Relaxed point defects in ZnBeSe2 (Pmn21)

Each is one defect in a periodic cell, named by the atoms that it adds and removes. Nearby atoms may have rearranged, and its site needn't be the most stable one. Unless it was free, the lattice is the bulk crystal's, which may come from another functional.

Zn in place of one Se atom (Be16Se31Zn17, charge -4), loosely relaxed in r2SCAN+rVV10:
64
Lattice="-7.5827 0 6.2603 7.5827 0 6.2603 0 13.2807 0" pbc="T T T"
Zn -0.007 0.079 1.35
Zn -0.001 2.485 1.69
Se -1.889 4.162 2.157
Se 1.888 4.162 2.158
Se 0.001 7.17 2.267
Se -1.938 10.224 2.469
Se 1.938 10.223 2.469
Be -1.899 6.152 3.041
Be 1.9 6.152 3.042
Zn -1.681 12.737 3.012
Zn 1.672 12.735 3.007
Zn -3.692 2.876 3.122
Zn 3.69 2.875 3.12
Be -3.796 9.223 3.134
Be 3.795 9.222 3.135
Be -0.001 9.255 3.107
Zn -0.004 1.101 3.546
Se -1.911 6.139 5.383
Se 1.913 6.138 5.384
Se -5.669 6.165 5.377
Se 5.671 6.164 5.377
Se -3.812 9.179 5.39
Se 0.001 9.179 5.394
Se 3.812 9.178 5.39
Se 3.77 2.976 5.549
Se 1.985 12.571 5.55
Se -3.764 2.976 5.551
Se 0.003 3.166 5.594
Se -1.984 12.568 5.554
Se -5.852 12.739 5.6
Se 5.854 12.736 5.599
Zn 0 0.684 6.005
Be -5.659 4.075 6.168
Be 5.665 4.074 6.167
Be -3.788 7.147 6.199
Be 0.001 7.121 6.188
Be 3.79 7.146 6.2
Zn -3.853 0.576 6.3
Zn 3.855 0.577 6.299
Be -1.864 4.052 6.269
Be 1.868 4.051 6.269
Zn -5.673 10.464 6.312
Zn 5.673 10.462 6.31
Zn -1.925 10.357 6.356
Zn 1.925 10.361 6.355
Se -0.004 0.599 8.504
Se -1.941 4.103 8.516
Se 1.941 4.104 8.516
Se -3.764 7.161 8.523
Se 0 7.15 8.525
Se 3.765 7.161 8.524
Se -3.735 0.577 8.699
Se 3.727 0.58 8.698
Se -1.879 10.265 8.767
Se 1.878 10.269 8.767
Zn 0 2.876 9.304
Be -1.899 6.138 9.329
Be 1.899 6.138 9.33
Be 0 9.224 9.418
Zn -1.839 12.667 9.479
Zn 1.833 12.671 9.481
Se 0.005 3.121 11.7
Se 0.001 9.189 11.668
Be 0.001 7.143 12.469

Zn in place of one Se atom (Be16Se31Zn17, charge +3, atomic moments summing to 0.6 μB), relaxed in r2SCAN+rVV10:
64
Lattice="-7.5827 0 6.2603 7.5827 0 6.2603 0 13.2807 0" pbc="T T T"
Se -1.955 4.119 2.199
Se 1.956 4.119 2.199
Se -0.001 7.141 2.23
Se -1.875 10.217 2.402
Se 1.869 10.221 2.403
Zn 0 3.268 3.143
Be -1.906 6.194 3.061
Be 1.904 6.194 3.061
Be -0.001 9.181 3.116
Zn -2.08 12.444 3.115
Zn 2.057 12.459 3.098
Zn -0.002 0.633 3.989
Se -3.782 9.171 5.325
Se 0 9.151 5.344
Se 3.781 9.172 5.325
Se -5.684 6.128 5.358
Se -1.887 6.109 5.364
Se 1.887 6.109 5.364
Se 5.685 6.127 5.359
Se 0.002 2.905 5.546
Se -3.806 3.016 5.544
Se 3.809 3.017 5.544
Se -1.841 12.706 5.533
Se 1.849 12.706 5.527
Se -5.641 12.637 5.641
Se 5.652 12.639 5.641
Zn -3.781 0.733 6.249
Zn 3.789 0.732 6.247
Be -5.672 4.082 6.214
Be -1.946 4.057 6.208
Be 1.949 4.058 6.207
Be 5.675 4.082 6.213
Be -3.787 7.106 6.18
Be 0 7.093 6.2
Be 3.788 7.105 6.18
Zn 5.693 10.272 6.249
Zn -5.694 10.27 6.25
Zn -1.886 10.288 6.266
Zn 1.885 10.29 6.265
Zn 0.008 0.641 6.601
Se -1.881 4.117 8.447
Se 1.883 4.115 8.448
Se -3.786 7.164 8.487
Se -0.001 7.17 8.495
Se 3.784 7.162 8.487
Se -3.819 0.642 8.66
Se 3.815 0.641 8.659
Se -1.906 10.305 8.671
Se 1.902 10.304 8.67
Se -0.003 0.628 8.9
Be -1.891 6.187 9.309
Be 1.889 6.186 9.308
Be -3.773 9.217 9.343
Be -0.002 9.242 9.328
Be 3.768 9.216 9.343
Zn -3.745 2.963 9.407
Zn 0 3.033 9.443
Zn 3.747 2.962 9.407
Zn -1.957 12.575 9.48
Zn 1.952 12.575 9.48
Se 0 9.161 11.573
Se 0.002 3.04 11.875
Zn 0.007 0.685 12.081
Be 0 7.106 12.432

Zn in place of one Se atom (Be16Se31Zn17, charge -3, atomic moments summing to 0.5 μB), relaxed in r2SCAN+rVV10:
64
Lattice="-7.5827 0 6.2603 7.5827 0 6.2603 0 13.2807 0" pbc="T T T"
Zn 0.052 0.403 0.056
Zn -0.083 0.937 2.226
Se -1.899 4.197 2.23
Se 1.883 4.181 2.231
Se -0.005 7.152 2.245
Se -1.926 10.217 2.404
Se 1.911 10.224 2.404
Be -1.931 6.19 3.045
Be 1.917 6.179 3.045
Be -0.006 9.218 3.042
Zn -3.685 2.83 3.134
Zn 3.677 2.832 3.142
Zn 1.239 12.523 3.169
Zn -0.014 2.905 3.265
Zn -1.264 12.478 3.259
Se -3.784 9.167 5.335
Se -0.002 9.178 5.321
Se 3.786 9.172 5.336
Se -5.614 12.593 5.318
Se 5.671 12.608 5.325
Se -5.684 6.124 5.39
Se -1.905 6.124 5.39
Se 1.901 6.126 5.39
Se 5.678 6.126 5.387
Se -3.798 2.988 5.576
Se 3.8 2.988 5.581
Se -1.928 12.7 5.642
Se 1.953 12.712 5.596
Se 0.003 3.089 5.691
Be -5.726 4.029 6.242
Be 5.722 4.03 6.243
Be -3.788 7.133 6.19
Be -0.002 7.131 6.189
Be 3.783 7.137 6.191
Zn 1.893 10.405 6.241
Zn -3.899 0.642 6.337
Zn 3.929 0.632 6.332
Zn 0.019 0.694 6.275
Be -1.915 4.044 6.29
Be 1.916 4.048 6.291
Zn -5.67 10.395 6.255
Zn -1.895 10.387 6.261
Zn 5.675 10.406 6.25
Se -1.964 4.082 8.528
Se 1.954 4.084 8.528
Se -0.005 7.144 8.516
Se -3.772 7.177 8.509
Se 3.756 7.182 8.51
Se -4.17 0.537 8.699
Se 4.184 0.535 8.702
Se 0 0.631 8.68
Se -1.894 10.275 8.668
Se 1.878 10.282 8.653
Zn -2.078 12.725 9.186
Zn 2.081 12.733 9.175
Be -1.916 6.136 9.332
Be 1.904 6.136 9.333
Be -3.78 9.248 9.34
Be -0.006 9.25 9.349
Be 3.763 9.252 9.336
Zn -0.003 2.954 9.412
Se 0.002 9.174 11.605
Se 0.001 2.998 11.793
Be -0.003 7.13 12.448

Be in place of one Se atom (Be17Se31Zn16, charge +4), relaxed in r2SCAN+rVV10:
64
Lattice="-7.5827 0 6.2603 7.5827 0 6.2603 0 13.2807 0" pbc="T T T"
Zn 0 0.624 0.019
Be -0.003 3.935 1.249
Se -1.877 4.203 2.214
Se 1.874 4.204 2.212
Se -0.002 0.642 2.405
Se -1.893 10.306 2.439
Se 1.891 10.307 2.441
Be -3.807 9.34 3.172
Be 3.805 9.34 3.173
Zn -1.901 12.646 3.169
Zn 1.9 12.647 3.17
Be -2.354 6.06 3.297
Be 2.357 6.06 3.293
Be -0.001 9.793 3.343
Zn -0.016 2.763 3.416
Se -5.654 6.18 5.343
Se 5.657 6.181 5.344
Se -1.926 6.179 5.421
Se 1.931 6.177 5.418
Se -3.789 9.249 5.389
Se 3.79 9.248 5.389
Se 0.001 9.269 5.417
Se -5.68 12.715 5.548
Se -1.876 12.726 5.543
Se 1.882 12.725 5.544
Se 5.682 12.712 5.548
Se -3.742 3.018 5.55
Se 3.745 3.017 5.55
Se 0.002 3.058 5.707
Be -5.556 4.114 6.101
Be 5.565 4.109 6.084
Be -3.8 7.232 6.212
Be 0.002 7.207 6.17
Be 3.803 7.231 6.213
Zn -3.781 0.668 6.255
Zn 0.003 0.669 6.345
Zn 3.786 0.666 6.257
Be -1.909 4.1 6.26
Be 1.913 4.1 6.259
Zn -5.679 10.425 6.286
Zn -1.924 10.45 6.323
Zn 1.927 10.449 6.324
Zn 5.681 10.422 6.285
Se -1.961 4.181 8.498
Se 1.959 4.181 8.498
Se 0 7.225 8.483
Se -3.775 7.264 8.517
Se 3.777 7.262 8.519
Se -3.801 0.603 8.642
Se 3.799 0.603 8.643
Se -0.002 0.671 8.735
Se -1.906 10.344 8.715
Se 1.904 10.344 8.715
Zn -0.001 2.998 9.184
Be -1.887 6.248 9.278
Be 1.887 6.247 9.278
Be -0.001 9.342 9.339
Zn -3.692 2.805 9.432
Zn 3.689 2.806 9.432
Zn -1.896 12.651 9.426
Zn 1.892 12.651 9.426
Se 0.002 9.278 11.598
Se 0.002 3.045 11.819
Be 0.002 7.179 11.8

Be in place of one Se atom (Be17Se31Zn16, charge -2), relaxed in r2SCAN+rVV10:
64
Lattice="-7.5827 0 6.2603 7.5827 0 6.2603 0 13.2807 0" pbc="T T T"
Zn -0.008 0.562 0.357
Se -1.813 4.131 2.225
Se 1.873 4.086 2.229
Se 0.038 7.125 2.238
Be -0.99 0.804 2.289
Se -1.899 10.131 2.386
Se 1.897 10.335 2.451
Zn 0.963 0.164 2.926
Be 1.913 6.117 3.048
Be 0.074 9.196 3.036
Zn 0.047 2.602 3.095
Zn -3.695 2.917 3.104
Zn 3.769 2.889 3.119
Be -1.863 6.151 3.054
Zn -1.113 12.186 3.389
Se -3.801 9.17 5.339
Se 0.021 9.177 5.33
Se 3.781 9.176 5.345
Se -5.668 6.11 5.381
Se -1.877 6.128 5.388
Se 1.914 6.111 5.384
Se 5.702 6.127 5.381
Se 5.704 12.656 5.413
Se 1.892 12.769 5.425
Se -3.768 3.002 5.541
Se -5.715 12.684 5.474
Se 0.021 3.046 5.593
Se 3.827 3 5.558
Se -1.918 12.65 5.673
Be -5.694 4.019 6.232
Be -1.863 4.038 6.242
Be 1.916 4.025 6.243
Be 5.744 4.031 6.235
Be -3.781 7.122 6.191
Be 0.027 7.128 6.191
Be 3.798 7.127 6.189
Zn 5.686 10.399 6.221
Zn 1.897 10.482 6.186
Zn 3.832 0.631 6.264
Zn -3.852 0.671 6.29
Zn 0.021 0.701 6.308
Zn -1.893 10.321 6.286
Zn -5.668 10.392 6.327
Se -1.89 4.086 8.495
Se 1.934 4.066 8.494
Se -3.778 7.144 8.508
Se 3.795 7.127 8.512
Se 0.025 7.159 8.516
Se 1.932 10.308 8.633
Se -4.117 0.593 8.675
Se 0.043 0.573 8.699
Se 4.277 0.605 8.664
Se -1.905 10.254 8.69
Be -1.889 6.147 9.325
Be 1.918 6.12 9.327
Be -3.849 9.24 9.337
Be 3.784 9.206 9.346
Zn -2.063 12.638 9.299
Zn 0.016 2.897 9.417
Be 0.022 9.266 9.355
Zn 2.103 12.653 9.352
Se 0.028 9.185 11.602
Se 0.029 2.973 11.804
Be 0.022 7.128 12.44

Be in place of one Se atom (Be17Se31Zn16, charge -4), relaxed in r2SCAN+rVV10:
64
Lattice="-7.5827 0 6.2603 7.5827 0 6.2603 0 13.2807 0" pbc="T T T"
Zn -0.002 0.689 0.51
Se -1.885 4.143 2.233
Se 1.884 4.143 2.234
Se 0.001 7.162 2.298
Be -0.001 0.603 2.546
Se -1.926 10.242 2.461
Se 1.926 10.242 2.461
Zn -0.002 2.649 2.964
Zn -1.676 12.723 3.008
Zn 1.671 12.72 3.012
Zn -3.738 2.878 3.148
Zn 3.737 2.878 3.148
Be -1.912 6.148 3.084
Be 1.913 6.148 3.085
Be -3.797 9.242 3.142
Be 3.797 9.242 3.142
Be 0 9.258 3.112
Zn -0.001 0.683 4.675
Se -5.685 6.117 5.426
Se -1.914 6.127 5.423
Se 1.916 6.127 5.424
Se 5.687 6.118 5.425
Se -3.804 9.175 5.404
Se 0 9.168 5.391
Se 3.806 9.174 5.404
Se -5.765 12.712 5.533
Se 5.764 12.711 5.533
Se -3.78 2.973 5.591
Se 3.783 2.973 5.59
Se 0.001 3.111 5.615
Se -1.939 12.611 5.588
Se 1.939 12.612 5.589
Be -5.698 4.007 6.248
Be 5.7 4.008 6.248
Be -3.793 7.136 6.23
Be 0.001 7.122 6.216
Be 3.795 7.136 6.23
Zn -3.8 0.582 6.331
Zn 3.8 0.583 6.331
Be -1.864 4.022 6.283
Be 1.867 4.022 6.282
Zn -1.899 10.39 6.334
Zn 1.9 10.39 6.333
Zn 5.686 10.449 6.307
Zn -5.684 10.45 6.307
Se -0.003 0.617 8.398
Se -1.903 4.091 8.544
Se 1.902 4.093 8.543
Se -3.763 7.16 8.556
Se 0 7.151 8.555
Se 3.763 7.16 8.556
Se -3.766 0.581 8.727
Se 3.759 0.581 8.727
Se -1.882 10.279 8.76
Se 1.881 10.28 8.76
Zn 0 2.773 9.402
Be -1.891 6.122 9.363
Be 1.891 6.123 9.363
Be 0 9.238 9.414
Zn -1.779 12.722 9.406
Zn 1.772 12.722 9.406
Se 0.001 9.173 11.671
Se 0.002 2.993 11.798
Be 0.001 7.127 12.5

Be in place of one Se atom (Be17Se31Zn16, charge +3, atomic moments summing to 0.5 μB), relaxed in r2SCAN+rVV10:
64
Lattice="-7.5827 0 6.2603 7.5827 0 6.2603 0 13.2807 0" pbc="T T T"
Zn 0.001 0.704 0.04
Be 0.001 4.896 1.087
Se -1.859 4.223 2.189
Se 1.859 4.223 2.189
Se -0.001 0.652 2.425
Se -1.889 10.307 2.437
Se 1.887 10.307 2.438
Zn 0 2.882 3.246
Be -3.803 9.334 3.182
Be 3.801 9.334 3.183
Zn -1.899 12.651 3.173
Zn 1.897 12.651 3.174
Be -2.387 6.037 3.266
Be 2.388 6.036 3.267
Be -0.001 9.779 3.348
Se -5.614 6.136 5.288
Se 5.616 6.136 5.287
Se -1.926 6.159 5.398
Se 1.929 6.158 5.398
Se -3.785 9.244 5.405
Se 0.001 9.245 5.423
Se 3.785 9.244 5.405
Se -3.733 2.977 5.539
Se 3.737 2.977 5.539
Se -5.716 12.7 5.549
Se 5.718 12.7 5.549
Se 0.002 3.051 5.601
Se -1.865 12.699 5.558
Se 1.869 12.7 5.558
Be -5.535 4.087 6.11
Be 5.539 4.087 6.11
Zn -3.79 0.63 6.247
Zn 3.794 0.63 6.249
Be -1.889 4.068 6.227
Be 1.892 4.068 6.227
Be -3.8 7.203 6.194
Be 0.001 7.176 6.166
Be 3.802 7.203 6.194
Zn 0.001 0.709 6.323
Zn -5.728 10.388 6.266
Zn 5.729 10.387 6.266
Zn -1.909 10.423 6.358
Zn 1.91 10.425 6.359
Se -1.934 4.158 8.465
Se 1.935 4.158 8.465
Se 0 7.202 8.469
Se -3.763 7.272 8.5
Se 3.763 7.272 8.5
Se -3.796 0.602 8.643
Se 3.791 0.599 8.645
Se -0.004 0.702 8.722
Se -1.886 10.321 8.755
Se 1.883 10.321 8.755
Be -1.888 6.222 9.249
Be 1.888 6.222 9.249
Zn -3.682 2.826 9.416
Zn 3.683 2.825 9.415
Zn 0 3.02 9.358
Be -0.001 9.266 9.415
Zn -1.878 12.652 9.42
Zn 1.869 12.652 9.42
Se 0.001 9.098 11.685
Se 0.002 3.121 11.869
Be 0.001 6.961 12.218

Be in place of one Se atom (Be17Se31Zn16, charge -1, atomic moments summing to 0.6 μB), relaxed in r2SCAN+rVV10:
64
Lattice="-7.5827 0 6.2603 7.5827 0 6.2603 0 13.2807 0" pbc="T T T"
Zn 0.049 0.828 0.339
Se 1.905 4.08 2.191
Se -1.857 4.167 2.184
Se 0.032 7.129 2.236
Be -0.882 0.687 2.35
Se -1.922 10.122 2.402
Se 1.857 10.351 2.448
Zn 0.018 2.648 2.85
Be 1.903 6.12 3.048
Be -1.88 6.174 3.048
Zn 1.072 12.842 3.017
Zn -3.694 2.904 3.085
Be 0.034 9.189 3.06
Be 3.746 9.271 3.106
Zn -1.318 12.167 3.473
Se 0.012 9.178 5.345
Se 0.024 2.988 5.446
Se -5.667 6.134 5.36
Se -1.885 6.131 5.373
Se 1.907 6.114 5.37
Se 5.69 6.152 5.355
Se -3.808 9.193 5.359
Se 3.772 9.201 5.36
Se -3.767 3 5.519
Se 3.828 2.986 5.534
Se 1.901 12.742 5.46
Se 5.791 12.715 5.511
Se -5.729 12.744 5.552
Se -1.914 12.661 5.73
Be -1.846 4.021 6.178
Be 1.901 4.005 6.175
Be -5.662 4.058 6.203
Be 5.705 4.075 6.209
Be -3.788 7.134 6.192
Be 0.016 7.12 6.188
Be 3.79 7.136 6.183
Zn 5.685 10.417 6.234
Zn 1.883 10.454 6.231
Zn 3.851 0.633 6.266
Zn -3.839 0.701 6.344
Zn 0.04 0.712 6.314
Zn -1.895 10.316 6.318
Zn -5.686 10.421 6.303
Se -1.885 4.079 8.448
Se 1.935 4.053 8.445
Se 3.776 7.14 8.506
Se -3.796 7.172 8.51
Se 0.017 7.168 8.509
Se -4.077 0.535 8.727
Se 0.079 0.586 8.707
Se 4.295 0.574 8.686
Se -1.907 10.279 8.724
Se 1.92 10.328 8.671
Be 1.908 6.115 9.301
Be -1.896 6.152 9.299
Zn -3.793 2.853 9.354
Zn 0.025 2.909 9.372
Be 3.758 9.203 9.365
Be 0.011 9.267 9.374
Zn -1.994 12.662 9.368
Zn 2.105 12.661 9.425
Se 0.018 9.194 11.618
Se 0.026 3.056 11.77
Be 0.017 7.13 12.437

Be in place of one Se atom (Be17Se31Zn16, charge -3, atomic moments summing to 0.6 μB), relaxed in r2SCAN+rVV10:
64
Lattice="-7.5827 0 6.2603 7.5827 0 6.2603 0 13.2807 0" pbc="T T T"
Zn 0.001 0.733 0.466
Se -1.898 4.126 2.235
Se 1.898 4.126 2.235
Se 0 7.129 2.289
Se -1.914 10.194 2.438
Se 1.912 10.196 2.437
Be -0.003 0.664 2.549
Zn 0.001 2.737 3.02
Zn -3.739 2.832 3.141
Zn 3.739 2.832 3.141
Be -1.914 6.137 3.09
Be 1.914 6.137 3.089
Be -0.001 9.204 3.101
Zn -1.531 12.523 3.124
Zn 1.529 12.525 3.123
Zn -0.001 0.77 4.747
Se -5.681 6.128 5.42
Se -1.92 6.137 5.425
Se 1.92 6.137 5.424
Se 5.682 6.129 5.42
Se -3.8 9.198 5.393
Se 0 9.169 5.376
Se 3.8 9.198 5.393
Se -5.77 12.727 5.524
Se 5.771 12.726 5.524
Se -3.783 2.983 5.584
Se 3.786 2.983 5.583
Se 0.001 3.147 5.628
Se -1.919 12.662 5.617
Se 1.919 12.663 5.616
Be -5.699 4.021 6.244
Be 5.701 4.021 6.244
Be 0.001 7.12 6.218
Be -3.795 7.151 6.228
Be 3.796 7.15 6.228
Zn -3.83 0.617 6.333
Zn 3.831 0.617 6.333
Be -1.885 4.04 6.29
Be 1.887 4.04 6.29
Zn -1.884 10.395 6.315
Zn 1.885 10.395 6.315
Zn -5.691 10.454 6.281
Zn 5.69 10.453 6.282
Se -0.002 0.618 8.413
Se -1.916 4.076 8.545
Se 1.916 4.076 8.545
Se 0 7.145 8.548
Se -3.772 7.16 8.553
Se 3.772 7.16 8.554
Se -3.933 0.516 8.734
Se 3.929 0.516 8.734
Se -1.884 10.303 8.739
Se 1.883 10.303 8.739
Zn 0 2.781 9.392
Be -1.899 6.121 9.361
Be 1.898 6.121 9.361
Be -3.765 9.243 9.395
Be -0.001 9.245 9.396
Be 3.764 9.242 9.395
Zn -1.842 12.758 9.382
Zn 1.838 12.759 9.381
Se 0 9.179 11.654
Se 0.001 3.008 11.793
Be 0.001 7.126 12.487

One interstitial Be atom (Be33Se64Zn32, charge +2), relaxed in r2SCAN+rVV10:
129
Lattice="-7.5827 0 -12.5207 -7.5827 0 12.5207 -7.5827 13.2807 0" pbc="T T T"
Se -9.476 4.114 -10.325
Se -11.373 7.162 -10.279
Se -7.536 0.626 -10.122
Se -13.264 10.274 -10.117
Be -9.479 6.166 -9.471
Zn -7.572 2.959 -9.432
Be -11.373 9.225 -9.426
Zn -13.235 12.582 -9.418
Se -9.479 6.109 -7.153
Se -15.164 9.165 -7.193
Se -11.368 9.158 -7.177
Se -13.276 6.122 -7.146
Se -11.385 3.033 -6.998
Se -7.569 3.034 -6.999
Se -13.196 12.609 -7.011
Se -17.063 12.693 -6.975
Zn -11.561 0.725 -6.45
Zn -7.399 0.726 -6.449
Be -13.292 4.06 -6.303
Be -9.477 4.056 -6.312
Be -15.171 7.107 -6.332
Be -11.374 7.109 -6.331
Zn -17.063 10.277 -6.257
Zn -13.265 10.301 -6.252
Be -9.477 0.211 -4.99
Se -13.273 4.092 -4.055
Se -9.479 4.128 -4.07
Se -5.675 4.094 -4.056
Se -15.167 7.134 -4.016
Se -11.375 7.161 -4.016
Se -7.583 7.16 -4.016
Se -11.305 0.604 -3.904
Se -7.652 0.61 -3.902
Se -3.811 0.61 -3.873
Se -17.063 10.234 -3.83
Se -13.277 10.238 -3.845
Se -9.48 10.286 -3.837
Be -13.262 6.152 -3.198
Be -9.479 6.183 -3.2
Be -5.694 6.154 -3.198
Be -15.152 9.185 -3.151
Be -11.359 9.224 -3.159
Be -7.602 9.223 -3.159
Zn -13.22 12.532 -3.152
Zn -3.785 2.918 -3.116
Zn -11.358 2.989 -3.118
Zn -7.594 3.003 -3.12
Zn -9.478 12.616 -3.143
Zn -17.059 12.412 -2.846
Se -17.061 6.109 -0.883
Se -13.266 6.117 -0.889
Se -9.479 6.126 -0.891
Se -5.691 6.118 -0.889
Se -18.96 9.164 -0.917
Se -15.164 9.164 -0.918
Se -11.372 9.177 -0.915
Se -7.587 9.177 -0.916
Se -20.834 12.671 -0.762
Se -13.29 12.672 -0.762
Se -15.159 2.991 -0.704
Se -11.369 3.003 -0.718
Se -7.586 3.005 -0.72
Se -3.796 2.991 -0.704
Se -9.479 12.669 -0.737
Se -17.062 12.658 -0.563
Be -17.06 4.038 -0.05
Be -18.958 7.107 -0.072
Be -15.164 7.107 -0.072
Be -11.375 7.122 -0.07
Be -7.582 7.122 -0.071
Zn -15.159 0.661 -0.018
Zn -11.409 0.706 0.026
Zn -7.551 0.707 0.026
Zn -3.799 0.661 -0.018
Be -13.271 4.053 -0.046
Be -9.477 4.062 -0.04
Be -5.684 4.053 -0.046
Zn -17.062 10.288 0.044
Zn -20.852 10.359 -0.013
Zn -13.272 10.359 -0.014
Zn -9.479 10.359 -0.008
Se -13.251 4.118 2.198
Se -9.475 4.115 2.202
Se -5.7 4.119 2.198
Se -15.167 7.162 2.242
Se -11.373 7.165 2.245
Se -7.584 7.165 2.245
Se -11.37 0.636 2.413
Se -7.586 0.636 2.413
Se -3.837 0.626 2.399
Se -17.063 10.276 2.447
Se -13.28 10.274 2.403
Se -9.481 10.285 2.43
Zn -9.478 12.639 2.894
Zn -11.363 2.95 3.139
Zn -7.586 2.95 3.14
Zn -3.797 2.958 3.089
Be -13.272 6.168 3.053
Be -9.479 6.163 3.056
Be -5.686 6.168 3.054
Be -15.17 9.225 3.095
Be -11.389 9.233 3.075
Be -7.572 9.234 3.074
Zn -17.06 12.617 3.12
Zn -13.304 12.582 3.103
Se -15.175 9.157 5.343
Se -11.379 9.165 5.327
Se -13.264 6.122 5.374
Se -9.479 6.113 5.377
Se -13.348 12.608 5.509
Se -17.063 12.65 5.52
Se -11.37 2.998 5.553
Se -7.584 2.998 5.555
Zn -11.342 0.679 6.248
Zn -7.618 0.679 6.248
Be -9.477 4.043 6.224
Be -13.243 4.061 6.217
Be -15.165 7.108 6.189
Be -11.368 7.107 6.188
Zn -17.063 10.345 6.267
Zn -13.278 10.302 6.268
Se -9.475 4.086 8.471
Se -11.372 7.135 8.505
Se -7.563 0.61 8.648
Se -13.268 10.237 8.675
Be -9.478 6.136 9.328
Zn -7.581 2.918 9.405
Be -11.391 9.186 9.369
Zn -13.319 12.53 9.369

One interstitial Zn atom (Be32Se64Zn33, charge +2), relaxed in r2SCAN+rVV10:
129
Lattice="-7.5827 0 -12.5207 -7.5827 0 12.5207 -7.5827 13.2807 0" pbc="T T T"
Se -9.478 4.118 -10.302
Se -11.374 7.167 -10.269
Se -7.57 0.625 -10.069
Se -13.274 10.287 -10.094
Be -9.476 6.17 -9.462
Be -11.376 9.238 -9.463
Zn -7.583 2.951 -9.376
Zn -13.249 12.608 -9.417
Se -15.227 9.16 -7.196
Se -11.377 9.16 -7.186
Se -13.272 6.122 -7.137
Se -9.477 6.122 -7.137
Se -7.58 2.998 -6.957
Se -17.05 12.667 -6.99
Se -13.238 12.658 -6.955
Se -11.373 3.001 -6.947
Zn -11.374 0.664 -6.269
Be -13.264 4.048 -6.283
Be -9.481 4.048 -6.283
Be -15.165 7.114 -6.326
Be -11.374 7.095 -6.318
Zn -13.351 10.249 -6.317
Zn -7.601 0.68 -6.232
Zn -17.092 10.372 -6.24
Zn -11.377 11.773 -5.192
Se -5.713 4.128 -4.053
Se -13.264 4.124 -4.037
Se -9.479 4.125 -4.038
Se -15.156 7.182 -4.011
Se -11.374 7.172 -4.008
Se -7.593 7.183 -4.012
Se -11.374 0.64 -3.865
Se -7.608 0.646 -3.843
Se -3.791 0.631 -3.845
Se -17.077 10.311 -3.83
Se -13.231 10.337 -3.844
Se -9.523 10.337 -3.844
Be -13.267 6.168 -3.182
Be -9.482 6.168 -3.182
Be -5.689 6.183 -3.188
Be -15.249 9.224 -3.155
Be -7.503 9.224 -3.155
Zn -11.371 2.944 -3.108
Zn -7.595 2.957 -3.092
Zn -3.79 3.094 -3.091
Be -11.377 9.203 -3.124
Zn -17.086 12.637 -3.104
Zn -13.346 12.691 -3.021
Zn -9.4 12.691 -3.021
Se -17.06 6.125 -0.88
Se -13.269 6.126 -0.877
Se -9.48 6.127 -0.877
Se -5.69 6.126 -0.88
Se -18.958 9.177 -0.909
Se -15.16 9.19 -0.928
Se -11.377 9.178 -0.908
Se -7.592 9.191 -0.928
Se -15.165 2.995 -0.684
Se -11.373 3.003 -0.693
Se -7.582 2.995 -0.684
Se -3.791 3.003 -0.698
Se -20.852 12.675 -0.712
Se -17.062 12.675 -0.712
Se -13.272 12.682 -0.666
Se -9.477 12.682 -0.666
Be -18.957 7.124 -0.067
Be -15.161 7.126 -0.077
Be -11.374 7.12 -0.06
Be -7.587 7.127 -0.077
Zn -15.144 0.678 0.049
Zn -11.374 0.677 0.006
Zn -7.605 0.678 0.049
Zn -3.792 0.696 0.038
Be -17.05 4.056 -0.026
Be -13.27 4.054 -0.035
Be -9.476 4.054 -0.035
Be -5.696 4.056 -0.027
Zn -20.853 10.366 -0.002
Zn -17.062 10.366 -0.002
Zn -13.268 10.358 0.014
Zn -9.485 10.358 0.014
Se -13.282 4.127 2.21
Se -9.462 4.127 2.21
Se -5.683 4.119 2.218
Se -15.168 7.176 2.24
Se -7.581 7.176 2.239
Se -11.374 7.174 2.253
Se -11.374 0.641 2.421
Se -3.791 0.646 2.429
Se -17.061 10.287 2.428
Se -13.268 10.299 2.424
Se -9.485 10.299 2.424
Se -7.595 0.626 2.452
Zn -11.372 2.968 3.085
Zn -7.575 2.951 3.145
Be -13.272 6.178 3.054
Be -9.477 6.177 3.054
Be -5.69 6.17 3.059
Be -15.155 9.243 3.066
Be -11.376 9.245 3.092
Be -7.597 9.243 3.066
Zn -17.08 12.608 3.104
Zn -13.264 12.624 3.125
Zn -9.483 12.625 3.125
Zn -3.79 2.96 3.162
Se -15.108 9.161 5.325
Se -11.376 9.177 5.343
Se -13.276 6.139 5.377
Se -9.474 6.139 5.377
Se -11.373 3.116 5.516
Se -13.282 12.668 5.53
Se -7.583 2.999 5.563
Se -17.095 12.658 5.565
Zn -11.375 0.879 6.175
Be -13.301 4.084 6.222
Be -9.444 4.084 6.222
Be -15.166 7.114 6.195
Be -11.374 7.131 6.201
Zn -16.985 10.248 6.204
Zn -7.567 0.681 6.287
Zn -13.241 10.373 6.28
Se -9.448 4.126 8.468
Se -11.374 7.173 8.516
Se -7.557 0.644 8.676
Se -13.258 10.312 8.69
Be -9.478 6.182 9.333
Zn -7.564 2.955 9.427
Be -11.376 9.236 9.371
Zn -13.243 12.637 9.417
